Relaxed structures: In0.625Ga0.375As/In0.4375Al0.5625As on InP(001)

Each layer is strained to the substrate's lattice, and an alloy is one quasirandom cell.

A superlattice of the two layers (Al14As48Ga7In27), relaxed in r2SCAN:
96
Lattice="8.3226 0 0 0 8.3226 0 0 0 35.2922" pbc="T T T"
Ga 4.169 4.178 0.716
In 8.321 4.182 0.706
In 8.317 8.3 0.712
In 4.164 8.301 0.771
As 2.189 4.163 2.17
As 6.139 4.184 2.164
As 2.063 8.321 2.306
As 6.258 8.307 2.301
In 2.119 2.123 3.82
In 6.208 2.127 3.772
In 2.121 6.199 3.823
In 6.209 6.201 3.81
As 8.3 2.191 5.321
As 8.31 6.134 5.335
As 4.191 2.079 5.431
As 4.182 6.244 5.446
Ga 4.203 0.003 6.801
In 8.28 0.005 6.777
Ga 4.192 4.159 6.78
Ga 8.28 4.159 6.766
As 2.072 4.16 8.039
As 2.182 0.002 8.155
As 6.239 4.161 8.21
As 6.14 0.001 8.326
In 2.109 2.123 9.648
Ga 6.208 2.121 9.648
In 2.109 6.2 9.648
Ga 6.208 6.203 9.65
As 8.223 2.085 11.047
As 4.258 2.197 11.142
As 4.259 6.127 11.147
As 8.222 6.238 11.053
In 4.2 0.004 12.578
In 8.28 0.004 12.62
Ga 4.214 4.158 12.617
In 8.292 4.159 12.632
As 2.205 4.159 14.039
As 2.101 0.003 14.116
As 6.134 4.149 14.123
As 6.217 0.013 14.2
In 2.152 2.099 15.671
In 6.176 2.1 15.741
In 2.155 6.223 15.662
In 6.18 6.224 15.694
As 0.007 6.219 17.136
As 0.021 2.1 17.172
As 4.143 2.074 17.397
As 4.167 6.248 17.36
Al 4.168 4.176 18.705
In 8.31 4.175 18.731
Al 4.169 8.307 18.742
In 8.311 8.305 18.691
As 2.193 4.252 20.136
As 6.154 0.003 20.216
As 6.123 4.159 20.193
As 2.167 8.231 20.158
In 2.13 2.092 21.613
Al 6.197 2.095 21.565
Al 2.126 6.228 21.569
Al 6.198 6.228 21.552
As 8.317 6.143 22.846
As 8.204 2.178 22.969
As 4.169 6.242 22.979
As 4.291 2.079 23.105
Al 4.194 4.195 24.38
Al 8.284 4.198 24.367
Al 4.197 8.288 24.381
In 8.28 8.286 24.377
As 2.085 4.164 25.661
As 2.187 0.002 25.751
As 6.23 4.275 25.781
As 6.124 8.215 25.874
In 2.144 2.106 27.287
In 6.19 2.104 27.286
In 2.141 6.221 27.287
Al 6.195 6.223 27.287
As 8.219 6.25 28.639
As 0.004 2.071 28.76
As 4.282 6.222 28.839
As 4.169 2.093 28.959
In 8.279 4.2 30.24
Al 4.197 8.285 30.24
Al 4.198 4.193 30.262
In 8.279 8.28 30.275
As 2.174 4.282 31.63
As 2.196 8.2 31.653
As 6.141 4.164 31.768
As 6.113 8.318 31.789
In 2.135 2.092 33.068
Al 6.189 2.093 33.126
Al 2.132 6.227 33.105
Al 6.193 6.228 33.129
As 0.01 6.244 34.377
As 8.238 2.077 34.456
As 4.154 6.158 34.537
As 4.246 2.162 34.615
